Relaxed structures from a DFT study of gaseous Ru(dmbd)(CO); name: carbonyl(2,3-dimethylbutadiene)ruthenium

They can include metastable forms and fragments. An ion may have rearranged or come apart. Learned potentials proposed many of the starting structures.

The neutral form of Ru(dmbd)(CO) (7 C, 10 H, 1 O and 1 Ru atoms, singlet), relaxed in ωB97X-D3(BJ):
19
pbc="F F F"
Ru -0.649 1.191 0.843
C -0.763 0.925 -1.19
C 0.374 0.122 -0.744
C 1.757 0.406 -1.277
C 0.11 -0.772 0.316
C 1.181 -1.548 1.043
C -1.262 -0.768 0.817
H -1.693 0.426 -1.49
H -0.514 1.765 -1.853
H 2.555 0.199 -0.55
H 1.95 -0.21 -2.171
H 1.837 1.459 -1.587
H 1.256 -2.566 0.625
H 0.918 -1.655 2.106
H 2.175 -1.086 0.978
H -1.415 -1.292 1.771
H -2.093 -0.933 0.12
C -2.309 2.006 1.12
O -3.414 2.333 1.122

The cation of Ru(dmbd)(CO) (7 C, 10 H, 1 O and 1 Ru atoms, charge +1, doublet), relaxed in ωB97X-D3(BJ):
19
pbc="F F F"
Ru 0.051 -1.076 -1.232
C 1.553 0.291 -0.713
C 0.516 0.333 0.261
C 0.782 -0.026 1.698
C -0.835 0.665 -0.203
C -1.999 0.516 0.743
C -1.037 0.855 -1.567
H 2.535 -0.064 -0.387
H 1.591 0.997 -1.551
H -0.004 -0.653 2.137
H 0.836 0.903 2.289
H 1.747 -0.541 1.798
H -2.009 -0.461 1.25
H -2.953 0.653 0.218
H -1.925 1.286 1.527
H -2.065 0.882 -1.942
H -0.289 1.307 -2.225
C 1.351 -2.54 -1.104
O 2.155 -3.327 -0.995

The anion of Ru(dmbd)(CO) (7 C, 10 H, 1 O and 1 Ru atoms, charge -1, doublet), relaxed in ωB97X-D3(BJ):
19
pbc="F F F"
Ru -0.746 1.199 0.748
C -0.802 0.807 -1.364
C 0.306 0.072 -0.789
C 1.715 0.346 -1.279
C 0.068 -0.777 0.335
C 1.216 -1.435 1.077
C -1.274 -0.88 0.87
H -1.757 0.302 -1.56
H -0.535 1.524 -2.155
H 2.445 0.46 -0.462
H 2.08 -0.471 -1.932
H 1.731 1.273 -1.872
H 1.553 -2.356 0.563
H 0.892 -1.723 2.089
H 2.096 -0.78 1.183
H -1.371 -1.461 1.798
H -2.128 -1.023 0.194
C -2.233 2.183 1.177
O -3.255 2.738 1.38
